Relaxed point defects in ZrSc2Sb3IrPt2 (Imm2)

Each is one defect in a periodic cell, named by the atoms that it adds and removes. Nearby atoms may have rearranged, and its site needn't be the most stable one. Unless it was free, the lattice is the bulk crystal's, which may come from another functional.

Zr in place of one Pt atom (Ir6Pt11Sb18Sc12Zr7, charge -3, atomic moments summing to 0.7 μB), loosely relaxed in r2SCAN:
54
Lattice="-6.7187 -6.7369 -3.1742 -8.9583 0 6.3484 -2.2396 6.7369 -9.5226" pbc="T T T"
Sb -8.976 -0.031 -9.571
Sc -6.659 2.216 -9.564
Sb -4.487 4.461 -9.488
Zr -2.245 6.727 -9.502
Zr -8.933 2.241 -7.96
Pt -8.953 -2.29 -7.944
Pt -4.41 2.215 -7.915
Sc -4.468 4.497 -6.356
Sb -11.179 -2.254 -6.311
Sb -6.727 -2.263 -6.304
Zr -13.424 0.012 -6.342
Zr -8.945 -0.015 -6.333
Sb -11.198 2.241 -6.314
Sb -6.695 2.247 -6.295
Sc -8.961 4.547 -6.346
Ir -15.657 -0.041 -4.846
Ir -11.235 -0.028 -4.756
Ir -6.66 -0.037 -4.75
Pt -6.731 -4.522 -4.746
Pt -11.224 4.528 -4.724
Pt -6.685 4.526 -4.722
Sc -15.686 -2.218 -3.199
Sc -11.205 -2.223 -3.19
Sc -6.712 -2.229 -3.169
Sb -13.446 -0.004 -3.198
Sb -8.954 0.001 -3.22
Sb -4.448 0.003 -3.207
Sc -11.188 2.217 -3.204
Sc -6.694 2.222 -3.202
Sc -2.228 2.215 -3.184
Sb -8.954 4.468 -3.161
Sb -8.972 -4.487 -3.137
Pt -13.45 -2.226 -1.585
Pt -8.997 -2.199 -1.618
Pt -4.451 -2.191 -1.626
Pt -8.947 2.227 -1.594
Pt -4.473 2.229 -1.587
Sc -13.45 -4.504 -0.01
Sc -8.995 -4.514 -0.024
Sb -11.208 -2.252 0.031
Sb -6.725 -2.207 0.007
Zr -13.429 -0.004 0.01
Zr -8.944 0.001 -0.014
Zr -4.492 0 -0.009
Sb -11.172 2.232 0.027
Sb -6.72 2.279 0.014
Ir -11.181 -0.002 1.543
Ir -2.286 -0.034 1.501
Ir -6.733 0.079 1.54
Pt -11.256 -4.503 1.596
Sb -8.961 0.002 3.147
Sb -4.491 -0.001 3.145
Sb -13.453 -4.484 3.212
Sc -11.175 -2.249 3.165

Ir in place of one Sc atom (Ir7Pt12Sb18Sc11Zr6, charge -4), loosely relaxed in r2SCAN:
54
Lattice="-6.7187 -6.7369 -3.1742 -8.9583 0 6.3484 -2.2396 6.7369 -9.5226" pbc="T T T"
Sb -8.934 0.004 -9.518
Sc -6.692 2.234 -9.525
Sb -4.426 4.479 -9.463
Pt -8.952 -2.229 -7.945
Pt -8.931 2.232 -7.909
Pt -4.446 2.236 -7.92
Ir -4.447 6.704 -7.93
Sc -8.932 4.518 -6.381
Sb -11.198 -2.251 -6.297
Sb -6.696 -2.272 -6.278
Zr -8.93 -0.056 -6.278
Zr -17.892 0.002 -6.323
Zr -13.443 0.03 -6.329
Zr -4.47 -0.009 -6.324
Sb -11.176 2.262 -6.317
Sb -6.699 2.297 -6.334
Sc -4.456 4.514 -6.343
Ir -6.666 0.153 -4.878
Pt -6.652 -4.658 -4.819
Ir -15.657 0.009 -4.781
Ir -11.237 0.046 -4.8
Pt -11.169 4.511 -4.754
Pt -6.709 4.537 -4.751
Ir -7.969 -2.22 -4
Sc -11.048 -2.224 -3.219
Sb -4.531 -0.076 -3.184
Sb -13.417 -0.001 -3.183
Sb -8.948 0.019 -3.18
Sc -11.161 2.225 -3.175
Sc -6.706 2.211 -3.19
Sb -8.928 -4.483 -3.117
Sc -15.651 -2.221 -3.147
Sc -2.218 2.261 -3.111
Sb -8.939 4.499 -3.125
Pt -13.38 -2.221 -1.596
Pt -4.494 2.191 -1.585
Pt -4.353 -2.234 -1.493
Pt -8.942 2.274 -1.541
Pt -9.036 -2.25 -1.385
Sb -11.184 -6.718 -0.019
Sc -13.42 -4.494 -0.011
Sc -8.933 -4.513 0.011
Sb -6.681 -2.255 -0.033
Zr -8.935 0.015 0.013
Zr -4.437 -0.004 0.005
Sb -11.206 -2.246 0.068
Sb -11.188 2.242 0.07
Sb -6.681 2.262 0.05
Pt -11.201 -4.501 1.616
Ir -11.19 -0.003 1.575
Ir -6.684 -0.01 1.554
Sb -8.944 -0.022 3.119
Sb -13.485 -4.415 3.226
Sc -11.191 -2.221 3.184

Ir in place of one Sc atom (Ir7Pt12Sb18Sc11Zr6, charge +1, atomic moments summing to 0.9 μB), relaxed in r2SCAN:
54
Lattice="-6.7187 -6.7369 -3.1742 -8.9583 0 6.3484 -2.2396 6.7369 -9.5226" pbc="T T T"
Sb -8.972 -0.026 -9.551
Sc -6.749 2.2 -9.537
Sb -4.544 4.471 -9.515
Pt -8.97 -2.232 -7.919
Pt -8.955 2.194 -7.899
Pt -4.505 2.215 -7.928
Sb -6.703 -2.264 -6.354
Sc -4.493 4.487 -6.354
Sb -6.718 6.713 -6.368
Sb -11.208 -2.27 -6.304
Zr -13.426 -0.024 -6.345
Zr -8.95 -0.034 -6.313
Sb -11.198 2.242 -6.304
Sb -6.722 2.192 -6.28
Sc -8.967 4.497 -6.318
Ir -15.689 -0.011 -4.805
Ir -11.191 -0.014 -4.794
Pt -6.687 -4.429 -4.707
Ir -6.689 -0.123 -4.73
Pt -11.236 4.515 -4.741
Pt -6.73 4.473 -4.74
Zr -6.73 -6.726 -3.164
Sc -15.674 -2.231 -3.186
Sc -11.167 -2.235 -3.175
Ir -6.754 -2.223 -3.21
Sb -13.444 -0.011 -3.207
Sb -8.969 0.01 -3.192
Sb -4.441 0.016 -3.192
Sc -11.218 2.224 -3.181
Sc -6.717 2.194 -3.161
Sc -2.224 2.243 -3.159
Sb -8.961 -4.501 -3.136
Sb -8.975 4.471 -3.13
Pt -13.414 -2.23 -1.572
Pt -8.875 -2.211 -1.58
Pt -4.606 -2.232 -1.648
Pt -8.964 2.223 -1.57
Pt -4.487 2.221 -1.569
Sc -13.401 -4.5 0.004
Sc -8.928 -4.539 -0.014
Sb -11.149 -2.261 0.025
Zr -13.411 -0.028 0.017
Zr -8.935 0.006 0.016
Zr -4.517 -0.012 0.006
Sb -11.209 2.251 0.035
Sb -6.719 2.253 0.047
Sb -6.713 -2.27 0.098
Ir -2.256 -0.035 1.537
Pt -11.172 -4.521 1.586
Ir -11.183 -0.008 1.551
Ir -6.727 0.004 1.575
Sc -11.213 -2.235 3.147
Sb -13.402 -4.512 3.207
Sb -8.955 0.024 3.17

Ir in place of one Sc atom (Ir7Pt12Sb18Sc11Zr6, charge -1, atomic moments summing to 2.4 μB), loosely relaxed in r2SCAN:
54
Lattice="-6.7187 -6.7369 -3.1742 -8.9583 0 6.3484 -2.2396 6.7369 -9.5226" pbc="T T T"
Sb -8.935 0.017 -9.538
Sc -6.698 2.238 -9.521
Sb -4.432 4.495 -9.465
Pt -8.958 -2.22 -7.956
Pt -8.93 2.219 -7.893
Pt -4.455 2.236 -7.91
Sb -6.694 -2.287 -6.368
Sc -8.93 4.511 -6.372
Sc -4.461 4.528 -6.359
Sb -11.2 -2.245 -6.311
Zr -17.867 0.007 -6.337
Zr -13.44 0.022 -6.335
Zr -8.95 -0.049 -6.3
Zr -4.462 0.013 -6.312
Sb -11.179 2.262 -6.308
Sb -6.693 2.26 -6.305
Pt -6.678 -4.603 -4.803
Ir -15.657 0 -4.793
Ir -11.219 0.029 -4.794
Ir -6.68 0.038 -4.805
Pt -6.703 4.518 -4.751
Pt -11.167 4.512 -4.743
Ir -7.832 -2.187 -3.983
Sc -15.66 -2.222 -3.185
Sc -11.135 -2.215 -3.202
Sb -4.485 -0.065 -3.17
Sb -13.434 0.011 -3.189
Sb -8.999 0.027 -3.161
Sc -11.185 2.238 -3.173
Sc -6.68 2.21 -3.188
Sc -2.23 2.264 -3.151
Sb -8.936 -4.481 -3.119
Sb -8.931 4.486 -3.137
Ir -8.928 -6.728 -1.608
Pt -13.398 -2.221 -1.582
Pt -8.933 2.247 -1.552
Pt -4.476 2.217 -1.577
Pt -9.035 -2.231 -1.459
Pt -4.364 -2.229 -1.492
Sb -11.174 -6.724 -0.02
Sc -13.406 -4.527 0.014
Sc -8.925 -4.492 0.033
Sb -6.684 -2.26 -0.024
Zr -8.933 -0.005 0.042
Zr -4.458 -0.009 0.014
Sb -11.18 2.246 0.05
Sb -11.204 -2.249 0.071
Sb -6.688 2.255 0.053
Pt -11.191 -4.504 1.615
Ir -11.198 0.007 1.578
Ir -6.696 -0.005 1.561
Sb -8.944 -0.019 3.141
Sb -13.473 -4.416 3.232
Sc -11.187 -2.234 3.193

Ir in place of one Zr atom (Ir7Pt12Sb18Sc12Zr5, charge -4, atomic moments summing to 0.8 μB), loosely relaxed in r2SCAN:
54
Lattice="-6.7187 -6.7369 -3.1742 -8.9583 0 6.3484 -2.2396 6.7369 -9.5226" pbc="T T T"
Sb -8.874 -0.041 -9.56
Sc -6.735 2.231 -9.591
Sb -4.376 4.525 -9.529
Pt -8.962 -2.279 -7.935
Pt -8.932 2.206 -7.896
Pt -4.474 2.212 -7.948
Zr -13.442 -0.023 -6.36
Zr -8.945 -0.03 -6.367
Sb -11.197 2.19 -6.371
Sc -8.974 4.49 -6.357
Sc -4.494 4.518 -6.405
Sb -11.21 -2.278 -6.341
Sb -6.71 -2.251 -6.347
Sb -6.703 2.24 -6.325
Pt -6.707 -4.427 -4.903
Pt -11.198 4.362 -4.868
Ir -11.171 -0.044 -4.812
Ir -6.728 -0.023 -4.823
Pt -6.744 4.482 -4.752
Ir -15.5 -0.019 -4.723
Sb -8.967 -4.468 -3.219
Sc -11.18 -2.261 -3.202
Sc -6.717 -2.34 -3.153
Sc -15.644 -2.237 -3.219
Sb -13.383 -0.01 -3.197
Sb -8.951 -0.011 -3.213
Sb -4.503 -0.031 -3.222
Sc -11.187 2.223 -3.221
Sc -6.751 2.224 -3.202
Sc -2.232 2.186 -3.207
Sb -9.072 4.553 -3.159
Ir -6.791 -5.558 -2.31
Pt -13.417 -2.242 -1.592
Pt -8.992 -2.193 -1.587
Pt -4.447 -2.226 -1.598
Pt -8.961 2.218 -1.597
Pt -4.527 2.204 -1.631
Sc -8.84 -4.573 -0.131
Sc -13.434 -4.552 -0.01
Sb -11.19 -2.292 0.033
Sb -6.717 -2.271 0.03
Zr -13.432 -0.022 -0.01
Zr -8.968 -0.012 0.02
Zr -4.468 -0.03 0.008
Sb -11.203 2.232 0.013
Sb -6.73 2.229 0.031
Ir -11.212 -0.022 1.526
Ir -6.747 -0.021 1.536
Pt -11.174 -4.537 1.552
Ir -2.424 -0.078 1.607
Sb -4.517 -0.028 3.148
Sb -13.452 -4.53 3.195
Sc -11.192 -2.265 3.155
Sb -8.976 -0.041 3.234

Pt in place of one Zr atom (Ir6Pt13Sb18Sc12Zr5, charge -2), relaxed in r2SCAN:
54
Lattice="-6.7187 -6.7369 -3.1742 -8.9583 0 6.3484 -2.2396 6.7369 -9.5226" pbc="T T T"
Sc -6.704 2.206 -9.591
Sb -9.06 -0.026 -9.548
Sb -4.39 4.546 -9.506
Pt -8.953 -2.263 -7.957
Pt -4.484 2.22 -7.951
Pt -8.949 2.198 -7.927
Zr -8.944 -0.026 -6.361
Sc -8.981 4.486 -6.36
Sc -4.515 4.488 -6.404
Sb -11.194 -2.279 -6.344
Sb -6.727 -2.258 -6.348
Zr -13.423 -0.046 -6.332
Sb -11.2 2.204 -6.343
Sb -6.719 2.235 -6.336
Pt -6.765 -4.442 -4.838
Ir -11.161 -0.047 -4.815
Ir -6.725 -0.021 -4.824
Pt -11.208 4.389 -4.849
Pt -6.728 4.481 -4.764
Ir -15.458 -0.054 -4.746
Sb -8.943 -4.514 -3.151
Sc -11.184 -2.264 -3.192
Sc -6.72 -2.253 -3.169
Sc -15.627 -2.219 -3.242
Sb -13.364 -0.016 -3.184
Sb -8.956 -0.016 -3.204
Sb -4.495 -0.012 -3.22
Sc -11.187 2.228 -3.216
Sc -6.74 2.224 -3.2
Sc -2.248 2.192 -3.209
Sb -9.048 4.516 -3.184
Pt -6.6 -5.812 -2.44
Pt -13.433 -2.249 -1.581
Pt -8.977 -2.242 -1.587
Pt -4.462 -2.229 -1.59
Pt -8.954 2.21 -1.591
Pt -4.49 2.219 -1.604
Sc -13.457 -4.551 -0.027
Sc -8.949 -4.523 -0.029
Sb -11.207 -2.277 0.039
Sb -6.713 -2.277 0.032
Zr -13.434 -0.016 -0.006
Zr -8.962 -0.021 0.02
Zr -4.476 -0.018 -0.022
Sb -11.196 2.236 0.004
Sb -6.723 2.23 0.025
Ir -11.208 -0.016 1.526
Ir -6.737 -0.018 1.536
Pt -11.191 -4.542 1.574
Ir -2.382 0.015 1.58
Sb -13.454 -4.423 3.119
Sb -4.52 -0.028 3.137
Sc -11.178 -2.239 3.173
Sb -8.966 -0.025 3.222

Sb in place of one Sc atom (Ir6Pt12Sb19Sc11Zr6, charge +2), relaxed in r2SCAN:
54
Lattice="-6.7187 -6.7369 -3.1742 -8.9583 0 6.3484 -2.2396 6.7369 -9.5226" pbc="T T T"
Zr -8.964 0.004 -12.677
Sb -8.97 -0.012 -9.555
Sc -6.73 2.201 -9.527
Sb -4.529 4.474 -9.494
Pt -8.978 -2.224 -7.936
Pt -8.955 2.195 -7.901
Pt -4.505 2.212 -7.925
Sb -6.705 -2.259 -6.411
Sc -4.491 4.49 -6.36
Sb -6.72 6.713 -6.37
Sb -11.206 -2.268 -6.315
Zr -13.416 -0.026 -6.35
Zr -8.957 -0.025 -6.332
Sb -6.724 2.207 -6.284
Sb -11.201 2.254 -6.307
Sc -8.969 4.505 -6.296
Ir -15.686 -0.013 -4.801
Ir -11.196 -0.009 -4.809
Pt -6.717 -4.41 -4.669
Ir -6.71 -0.094 -4.736
Pt -11.236 4.536 -4.742
Pt -6.726 4.478 -4.746
Sc -15.673 -2.225 -3.206
Sc -11.183 -2.228 -3.19
Sb -6.721 -2.197 -3.157
Sb -13.443 -0.004 -3.213
Sb -9.043 0.064 -3.2
Sb -4.399 0.057 -3.202
Sc -6.726 2.203 -3.171
Sc -11.237 2.259 -3.185
Sc -2.218 2.269 -3.179
Sb -9.026 -4.541 -3.131
Sb -8.969 4.479 -3.137
Pt -13.404 -2.224 -1.585
Pt -8.901 -2.218 -1.606
Pt -4.55 -2.234 -1.611
Pt -8.967 2.237 -1.572
Pt -4.498 2.227 -1.574
Sc -13.412 -4.505 0.004
Sc -8.937 -4.531 -0.01
Sb -11.16 -2.258 0.022
Zr -13.418 -0.018 0.008
Zr -8.952 0.012 0.009
Zr -4.515 -0.023 0.009
Sb -11.208 2.254 0.026
Sb -6.723 2.252 0.042
Sb -6.733 -2.271 0.154
Ir -11.174 0.001 1.544
Ir -2.257 -0.022 1.54
Pt -11.165 -4.515 1.575
Ir -6.739 0.006 1.574
Sb -13.364 -4.544 3.206
Sc -11.198 -2.23 3.161
Sb -8.971 0.035 3.172

Sb in place of one Sc atom (Ir6Pt12Sb19Sc11Zr6, charge +1, atomic moments summing to 0.8 μB), relaxed in r2SCAN:
54
Lattice="-6.7187 -6.7369 -3.1742 -8.9583 0 6.3484 -2.2396 6.7369 -9.5226" pbc="T T T"
Zr -8.964 0.001 -12.678
Sb -8.97 -0.01 -9.552
Sc -6.73 2.206 -9.527
Sb -4.51 4.473 -9.488
Pt -8.977 -2.226 -7.937
Pt -8.957 2.196 -7.895
Pt -4.499 2.216 -7.922
Sb -6.709 -2.262 -6.398
Sc -4.491 4.495 -6.358
Sb -11.206 -2.267 -6.314
Zr -13.42 -0.021 -6.347
Zr -8.957 -0.025 -6.331
Sb -6.724 2.221 -6.294
Sb -11.2 2.255 -6.308
Sc -8.965 4.508 -6.311
Ir -15.683 -0.018 -4.796
Ir -11.206 -0.006 -4.81
Ir -6.712 -0.042 -4.773
Pt -6.713 -4.481 -4.724
Pt -11.226 4.53 -4.743
Pt -6.725 4.485 -4.747
Sc -15.674 -2.226 -3.2
Sc -11.186 -2.227 -3.187
Sb -6.719 -2.195 -3.168
Sb -13.444 -0.002 -3.209
Sb -9.036 0.058 -3.198
Sb -4.412 0.051 -3.199
Sc -6.726 2.206 -3.177
Sc -11.229 2.252 -3.182
Sc -2.222 2.259 -3.176
Sb -9.017 -4.537 -3.133
Sb -8.967 4.48 -3.138
Pt -13.411 -2.223 -1.587
Pt -8.952 -2.221 -1.572
Pt -4.494 -2.234 -1.574
Pt -8.967 2.24 -1.572
Pt -4.501 2.23 -1.574
Sc -13.417 -4.503 0.003
Sc -8.939 -4.527 -0.01
Sb -11.175 -2.257 0.03
Zr -13.424 -0.014 0.01
Zr -8.953 0.009 0.01
Zr -4.506 -0.02 0.011
Sb -11.206 2.253 0.029
Sb -6.724 2.25 0.041
Sb -6.731 -2.272 0.138
Ir -11.177 0.001 1.545
Ir -2.257 -0.026 1.548
Pt -11.167 -4.515 1.579
Ir -6.735 0.007 1.575
Sb -13.376 -4.538 3.206
Sc -11.197 -2.23 3.163
Sb -8.968 0.022 3.163
Sb -4.482 -0.018 3.153

Sb in place of one Ir atom (Ir5Pt12Sb19Sc12Zr6, charge +2), loosely relaxed in r2SCAN:
54
Lattice="-6.7187 -6.7369 -3.1742 -8.9583 0 6.3484 -2.2396 6.7369 -9.5226" pbc="T T T"
Zr -9.004 0.005 -12.624
Sb -8.985 0.001 -9.557
Sc -6.719 2.224 -9.544
Sb -4.544 4.488 -9.471
Sb -13.194 -0.002 -9.371
Pt -8.959 -2.209 -7.958
Pt -8.964 2.224 -7.946
Pt -4.473 2.211 -7.934
Zr -8.957 0.015 -6.359
Sc -4.452 4.451 -6.372
Sb -11.18 -2.244 -6.324
Sb -6.748 -2.23 -6.339
Zr -13.449 -0.012 -6.298
Sb -11.224 2.232 -6.307
Sb -6.686 2.229 -6.335
Sc -8.97 4.221 -6.134
Ir -15.701 0.004 -4.797
Ir -11.202 -0.001 -4.81
Ir -6.703 -0.002 -4.838
Pt -6.761 -4.479 -4.714
Pt -11.257 4.488 -4.695
Pt -6.695 4.499 -4.726
Sb -9.034 -4.496 -3.156
Sc -15.673 -2.226 -3.197
Sc -11.213 -2.214 -3.224
Sc -6.725 -2.211 -3.238
Sb -13.447 0.005 -3.207
Sb -8.955 0.007 -3.235
Sb -4.471 0 -3.243
Sc -11.216 2.208 -3.182
Sc -6.718 2.22 -3.236
Sc -2.255 2.293 -3.227
Sb -8.983 4.49 -3.103
Pt -9.014 -2.205 -1.656
Pt -4.427 -2.214 -1.653
Pt -4.442 2.212 -1.664
Pt -13.438 -2.204 -1.586
Pt -9.006 2.217 -1.635
Sb -6.714 -2.363 -0.189
Sb -6.708 2.365 -0.159
Sc -8.932 -4.451 -0.047
Sb -11.143 -2.217 0.014
Zr -13.392 -0.012 -0.005
Zr -8.744 0.008 -0.005
Zr -4.683 -0.005 -0.014
Sb -11.162 2.238 0.015
Sc -13.447 -4.26 0.171
Ir -11.119 0.003 1.532
Ir -2.325 0.007 1.549
Pt -11.186 -4.499 1.606
Sb -6.776 -0.042 2.171
Sc -11.206 -2.277 3.139
Sb -13.452 -4.498 3.23
Sb -9.273 0.007 3.39

Sb in place of one Ir atom (Ir5Pt12Sb19Sc12Zr6, charge +4), loosely relaxed in r2SCAN:
54
Lattice="-6.7187 -6.7369 -3.1742 -8.9583 0 6.3484 -2.2396 6.7369 -9.5226" pbc="T T T"
Zr -8.98 0.008 -12.652
Sb -8.973 -0.001 -9.57
Sc -6.685 2.199 -9.525
Sb -4.54 4.493 -9.459
Sb -13.203 -0.011 -9.39
Pt -8.977 2.193 -7.965
Pt -8.952 -2.195 -7.945
Pt -4.467 2.229 -7.928
Sc -4.444 4.479 -6.36
Sb -11.176 -2.213 -6.311
Sb -6.719 -2.227 -6.34
Zr -13.458 -0.001 -6.301
Zr -8.952 0.013 -6.349
Sb -11.277 2.217 -6.325
Sb -6.666 2.225 -6.331
Sc -8.978 4.043 -6.019
Pt -6.714 -4.495 -4.784
Ir -15.688 0.024 -4.804
Ir -11.197 0.017 -4.796
Ir -6.705 0.011 -4.814
Pt -11.287 4.504 -4.711
Pt -6.685 4.514 -4.717
Sc -6.718 -2.186 -3.253
Sc -15.67 -2.198 -3.179
Sc -11.177 -2.178 -3.195
Sb -13.435 0.014 -3.202
Sb -8.944 0.038 -3.229
Sb -4.485 0.028 -3.224
Sc -11.212 2.23 -3.18
Sc -6.708 2.248 -3.205
Sc -2.256 2.322 -3.225
Sb -8.959 -4.436 -3.148
Sb -8.981 4.51 -3.079
Pt -13.427 -2.18 -1.568
Pt -8.948 -2.153 -1.574
Pt -4.504 -2.181 -1.577
Pt -9.003 2.247 -1.613
Pt -4.419 2.263 -1.632
Sc -13.451 -4.438 -0.067
Sb -6.712 -2.435 -0.11
Sb -6.701 2.364 -0.074
Sc -8.978 -4.461 -0.026
Sb -11.184 -2.231 0.026
Zr -13.41 0.006 -0.003
Zr -8.932 0.081 -0.018
Zr -4.505 0.084 -0.028
Sb -11.192 2.282 0.024
Ir -11.156 0.02 1.522
Ir -2.308 0.043 1.533
Pt -11.258 -4.507 1.558
Sb -6.746 -0.468 1.945
Sb -13.473 -4.479 3.207
Sc -11.259 -2.276 3.155
Sb -9.27 0.001 3.334

Sb in place of one Ir atom (Ir5Pt12Sb19Sc12Zr6, charge -2), loosely relaxed in r2SCAN:
54
Lattice="-6.7187 -6.7369 -3.1742 -8.9583 0 6.3484 -2.2396 6.7369 -9.5226" pbc="T T T"
Sb -8.94 -0.028 -9.624
Sc -6.732 2.223 -9.571
Sb -4.503 4.465 -9.541
Sb -12.593 -0.02 -9.054
Pt -8.992 -2.257 -7.973
Pt -8.944 2.151 -7.965
Pt -4.493 2.181 -7.982
Sc -8.969 4.483 -6.45
Zr -9.007 -0.023 -6.388
Zr -4.527 -0.021 -6.382
Sc -4.414 4.367 -6.426
Sb -11.221 -2.315 -6.313
Sb -6.82 -2.215 -6.348
Zr -13.439 -0.008 -6.329
Sb -6.741 2.232 -6.345
Sb -11.187 2.262 -6.325
Pt -6.826 -4.476 -4.755
Ir -15.687 -0.009 -4.85
Ir -11.229 -0.031 -4.834
Ir -6.77 -0.006 -4.845
Pt -11.225 4.51 -4.8
Pt -6.738 4.383 -4.721
Sb -13.465 -0.007 -3.25
Sb -9.039 -4.502 -3.152
Sc -11.248 -2.267 -3.217
Sc -15.7 -2.246 -3.25
Sc -6.766 -2.23 -3.189
Sb -9.01 -0.001 -3.233
Sb -4.545 -0.02 -3.227
Sc -11.226 2.216 -3.246
Sc -6.762 2.182 -3.191
Sc -2.307 2.201 -3.203
Sb -8.993 4.482 -3.207
Pt -13.488 -2.188 -1.664
Pt -9.031 2.239 -1.666
Pt -4.481 -2.256 -1.646
Pt -9.028 -2.206 -1.635
Pt -4.534 2.189 -1.587
Sc -8.87 -4.396 -0.051
Sb -6.697 -2.252 0.007
Sb -11.203 -2.214 0.004
Sb -11.192 2.207 -0.009
Sb -6.844 2.211 -0.013
Zr -4.578 -0.07 0.076
Zr -8.831 -0.011 0.09
Sc -13.537 -4.088 0.214
Ir -2.163 -0.037 1.426
Ir -11.303 0.014 1.498
Pt -11.196 -4.379 1.673
Sb -6.021 0.298 2.426
Sc -11.237 -2.189 3.137
Sb -9.084 0.022 3.054
Sb -13.462 -4.488 3.194
Zr -8.967 0.005 6.253

Sb in place of one Ir atom (Ir5Pt12Sb19Sc12Zr6, charge -4), relaxed in r2SCAN:
54
Lattice="-6.7187 -6.7369 -3.1742 -8.9583 0 6.3484 -2.2396 6.7369 -9.5226" pbc="T T T"
Sb -8.9 -0.041 -9.591
Sc -6.719 2.237 -9.56
Sb -13.04 -0.031 -9.452
Sb -4.56 4.513 -9.511
Pt -8.934 -2.24 -7.961
Pt -4.474 2.216 -7.962
Ir -4.321 6.7 -8.006
Pt -8.926 2.117 -7.938
Zr -13.404 -0.02 -6.394
Zr -8.963 -0.031 -6.359
Sc -8.924 4.362 -6.371
Sc -4.393 4.451 -6.393
Sb -11.187 -2.277 -6.338
Sb -6.766 -2.223 -6.316
Zr -4.498 0.014 -6.345
Sb -11.182 2.236 -6.325
Sb -6.694 2.225 -6.32
Ir -15.649 -0.022 -4.856
Ir -11.205 -0.024 -4.838
Ir -6.752 -0.005 -4.819
Pt -11.247 4.45 -4.753
Pt -6.787 -4.446 -4.703
Pt -6.682 4.44 -4.737
Sb -13.448 0.027 -3.256
Sc -15.645 -2.271 -3.246
Sc -11.22 -2.245 -3.216
Sb -8.992 -0.016 -3.198
Sb -4.538 -0.015 -3.164
Sc -11.22 2.212 -3.215
Sc -6.735 2.197 -3.18
Sc -2.283 2.251 -3.204
Sb -8.977 4.475 -3.2
Sb -9.056 -4.551 -3.145
Sc -6.76 -2.208 -3.14
Pt -9.034 2.241 -1.669
Pt -4.451 2.244 -1.668
Pt -9.025 -2.261 -1.646
Pt -4.482 -2.285 -1.648
Pt -13.447 -2.112 -1.619
Sb -6.712 2.35 -0.069
Sc -8.864 -4.475 -0.042
Sb -6.712 -2.295 0.01
Sb -11.128 -2.182 0.021
Sb -11.171 2.202 0.017
Zr -8.631 0.016 0.118
Sc -13.44 -4.089 0.194
Zr -4.911 0.016 0.251
Ir -11.326 0.002 1.541
Pt -11.145 -4.483 1.606
Sb -6.786 0.211 2.357
Sc -11.27 -2.273 3.141
Sb -13.442 -4.512 3.202
Sb -9.373 -0.028 3.28
Zr -8.953 -0.01 6.309

Sb in place of one Ir atom (Ir5Pt12Sb19Sc12Zr6, charge -6), loosely relaxed in r2SCAN:
54
Lattice="-6.7187 -6.7369 -3.1742 -8.9583 0 6.3484 -2.2396 6.7369 -9.5226" pbc="T T T"
Sb -8.941 -0.04 -9.619
Sc -6.759 2.239 -9.587
Sb -4.552 4.494 -9.505
Sb -12.474 -0.005 -8.945
Pt -8.937 -2.262 -7.97
Pt -8.923 2.131 -7.965
Pt -4.517 2.215 -7.964
Sc -9.127 4.393 -6.452
Zr -9.021 -0.023 -6.373
Zr -4.531 0.023 -6.373
Sc -4.397 4.389 -6.393
Sb -11.213 -2.273 -6.339
Sb -6.778 -2.222 -6.329
Zr -13.431 -0.011 -6.339
Sb -11.244 2.24 -6.313
Sb -6.756 2.24 -6.331
Ir -15.705 0 -4.864
Ir -11.212 -0.011 -4.789
Ir -6.792 -0.005 -4.831
Pt -6.795 -4.446 -4.732
Pt -6.778 4.387 -4.731
Pt -11.276 4.474 -4.729
Sb -9.041 -4.511 -3.162
Sc -15.681 -2.239 -3.249
Sc -11.259 -2.239 -3.206
Sc -6.783 -2.21 -3.17
Sb -13.485 0.025 -3.245
Sb -8.999 0.005 -3.155
Sb -4.574 0 -3.23
Sc -11.243 2.219 -3.194
Sc -6.776 2.198 -3.185
Sc -2.273 2.216 -3.218
Sb -9.005 4.495 -3.215
Pt -9.064 -2.251 -1.693
Pt -4.469 -2.276 -1.673
Pt -9.044 2.292 -1.689
Pt -13.474 -2.128 -1.616
Pt -4.468 2.256 -1.648
Sb -6.773 -2.307 -0.077
Zr -4.64 -0.02 -0.094
Sb -6.799 2.334 -0.08
Sc -8.897 -4.385 -0.035
Sc -13.566 -4.329 -0.029
Sb -11.161 -2.152 0.008
Sb -11.122 2.158 0.017
Zr -8.342 -0.01 0.429
Ir -2.176 -0.013 1.449
Pt -11.253 -4.377 1.599
Ir -11.403 0.017 1.561
Sb -6.031 0.04 2.229
Sb -13.458 -4.493 3.133
Sc -11.24 -2.197 3.124
Sb -9.155 0.003 3.117
Zr -8.988 0.019 6.267
